Relaxed structures: P63/mmc WS2(0001) on I41/amd SrCu2O2(100)

6 cells of WS2(0001) on 1 of SrCu2O2(100), with [1-100] along [010]; the film is strained by +3.5% and −1.2% in the plane and +0.1% along its normal. The learned potential PET-MAD placed the film on the substrate, for up to three pairs of terminations. DFT then relaxed up to 6 Å on each side of the interface, with the rest of the substrate held and the rest of the film rigid, and the same atoms of each slab alone.

The interface (28 Cu, 28 O, 48 S, 14 Sr and 24 W atoms), relaxed in r2SCAN+rVV10:
142
Lattice="5.4182 0 0 0 9.8326 0 0 0 56" pbc="T T F"
Cu 5.415 0.547 7.288
O 5.417 2.386 7.745
Sr 0.001 4.889 7.847
Cu 1.364 8.477 7.813
Cu 4.051 8.473 7.816
Sr 2.707 2.336 7.871
O 2.704 4.696 7.882
O 0 7.284 7.99
O 2.708 9.695 7.993
Cu 2.71 5.971 9.161
Cu 0 1.541 9.455
O 2.71 2.389 10.546
Cu 1.355 3.643 10.539
Cu 4.063 3.644 10.539
O 2.712 7.276 10.482
Sr 5.417 7.349 10.539
O 5.416 0.026 10.59
O 0 4.889 10.575
Sr 2.709 9.758 10.563
Cu 2.71 6.097 11.882
Cu 0.001 1.19 11.98
O 2.709 0.013 13.278
O 0 2.471 13.278
Sr 2.709 2.458 13.278
Sr 0 4.916 13.278
O 2.709 4.903 13.278
O 0 7.361 13.278
Cu 1.355 8.604 13.278
Cu 4.064 8.604 13.278
Cu 0 1.229 14.632
Cu 2.709 6.145 14.632
Sr 2.709 0 15.987
O 2.709 2.445 15.987
Cu 1.355 3.687 15.987
Cu 4.064 3.687 15.987
O 0 4.929 15.987
Sr 0 7.374 15.987
O 2.709 7.388 15.987
O 0 9.819 15.987
Cu 0 1.229 17.341
Cu 2.709 6.145 17.341
O 2.709 0.013 18.696
O 0 2.471 18.696
Sr 2.709 2.458 18.696
Sr 0 4.916 18.696
O 2.709 4.903 18.696
O 0 7.361 18.696
Cu 1.355 8.604 18.696
Cu 4.064 8.604 18.696
Cu 0.007 1.209 20.016
Cu 2.717 6.096 20.092
O 2.731 2.395 21.417
Cu 1.372 3.637 21.436
Cu 4.089 3.636 21.433
O 0.018 4.879 21.426
Sr 0.004 7.337 21.402
O 0.016 9.828 21.378
Sr 2.722 9.765 21.379
O 2.736 7.3 21.474
Cu 0.018 1.35 22.634
Cu 2.714 6.023 22.817
O 0.021 7.34 23.947
O 2.733 9.747 23.972
Sr 2.767 2.387 24.058
O 2.656 4.741 24.078
Sr 0.055 4.928 24.145
Cu 1.403 8.507 24.116
O 0.02 2.363 24.181
Cu 4.131 8.589 24.177
Cu 0.212 0.64 24.985
S 0.83 0.196 27.065
S 3.575 1.83 27.105
S 0.867 3.469 27.111
S 3.58 5.1 27.102
S 0.866 6.731 27.089
S 3.569 8.367 27.07
W 2.674 0.174 28.628
W 2.687 6.741 28.646
W 5.386 8.379 28.631
W 5.395 1.826 28.659
W 2.685 3.471 28.664
W 5.392 5.105 28.668
S 0.861 0.176 30.188
S 3.563 1.808 30.197
S 0.862 3.463 30.216
S 3.569 5.111 30.214
S 0.864 6.753 30.198
S 3.572 8.384 30.19
S 4.397 0.151 33.37
S 1.688 1.79 33.37
S 4.397 3.429 33.37
S 1.688 5.068 33.37
S 4.397 6.707 33.37
S 1.688 8.345 33.37
W 2.577 0.152 34.922
W 5.286 1.791 34.922
W 2.577 3.43 34.922
W 5.286 5.068 34.922
W 2.577 6.707 34.922
W 5.286 8.346 34.922
S 4.396 0.152 36.475
S 1.687 1.791 36.475
S 4.396 3.429 36.475
S 1.687 5.068 36.475
S 4.396 6.707 36.475
S 1.687 8.346 36.475
S 2.579 0.151 39.587
S 5.288 1.79 39.587
S 2.579 3.429 39.587
S 5.288 5.068 39.587
S 2.579 6.706 39.587
S 5.288 8.345 39.587
W 4.399 0.151 41.138
W 1.69 1.789 41.138
W 4.399 3.428 41.138
W 1.69 5.067 41.138
W 4.399 6.706 41.138
W 1.69 8.345 41.138
S 2.58 0.15 42.69
S 5.29 1.789 42.69
S 2.58 3.428 42.69
S 5.29 5.066 42.69
S 2.58 6.705 42.69
S 5.29 8.344 42.69
S 4.406 0.155 45.749
S 1.697 1.793 45.749
S 4.406 3.432 45.749
S 1.697 5.071 45.749
S 4.406 6.71 45.749
S 1.697 8.348 45.749
W 2.584 0.153 47.301
W 5.293 1.792 47.301
W 2.584 3.431 47.301
W 5.293 5.07 47.301
W 2.584 6.709 47.301
W 5.293 8.347 47.301
S 4.404 0.154 48.853
S 1.695 1.792 48.853
S 4.404 3.431 48.853
S 1.695 5.07 48.853
S 4.404 6.709 48.853
S 1.695 8.347 48.853

The strained slab of P63/mmc WS2(0001) alone (48 S and 24 W atoms), relaxed in r2SCAN+rVV10:
72
Lattice="5.4182 0 0 0 9.8326 0 0 0 35.84" pbc="T T F"
S 0.931 0.108 7.07
S 3.64 1.746 7.07
S 0.931 3.385 7.07
S 3.64 5.024 7.07
S 0.931 6.663 7.07
S 3.64 8.302 7.07
W 2.752 0.108 8.62
W 0.043 1.746 8.62
W 2.752 3.385 8.62
W 0.043 5.024 8.62
W 2.752 6.663 8.62
W 0.043 8.302 8.62
S 0.931 0.108 10.168
S 3.641 1.746 10.168
S 0.931 3.385 10.168
S 3.64 5.024 10.168
S 0.931 6.663 10.168
S 3.641 8.301 10.168
S 4.486 0.104 13.226
S 1.777 1.742 13.226
S 4.486 3.381 13.226
S 1.777 5.02 13.226
S 4.486 6.659 13.226
S 1.777 8.297 13.226
W 2.666 0.104 14.778
W 5.375 1.743 14.778
W 2.666 3.382 14.778
W 5.375 5.021 14.778
W 2.666 6.659 14.778
W 5.375 8.298 14.778
S 4.485 0.104 16.33
S 1.776 1.743 16.33
S 4.485 3.382 16.33
S 1.776 5.02 16.33
S 4.485 6.659 16.33
S 1.776 8.298 16.33
S 2.668 0.103 19.442
S 5.377 1.742 19.442
S 2.668 3.381 19.442
S 5.377 5.02 19.442
S 2.668 6.659 19.442
S 5.377 8.297 19.442
W 4.488 0.103 20.994
W 1.779 1.741 20.994
W 4.488 3.38 20.994
W 1.779 5.019 20.994
W 4.488 6.658 20.994
W 1.779 8.297 20.994
S 2.67 0.102 22.546
S 5.379 1.741 22.546
S 2.67 3.38 22.546
S 5.379 5.019 22.546
S 2.67 6.657 22.546
S 5.379 8.296 22.546
S 4.495 0.107 25.604
S 1.786 1.746 25.604
S 4.495 3.384 25.604
S 1.786 5.023 25.604
S 4.495 6.662 25.604
S 1.786 8.301 25.604
W 2.674 0.106 27.156
W 5.383 1.744 27.156
W 2.674 3.383 27.156
W 5.383 5.022 27.156
W 2.674 6.661 27.156
W 5.383 8.299 27.156
S 4.493 0.106 28.709
S 1.784 1.744 28.709
S 4.493 3.383 28.709
S 1.784 5.022 28.709
S 4.493 6.661 28.709
S 1.784 8.3 28.709
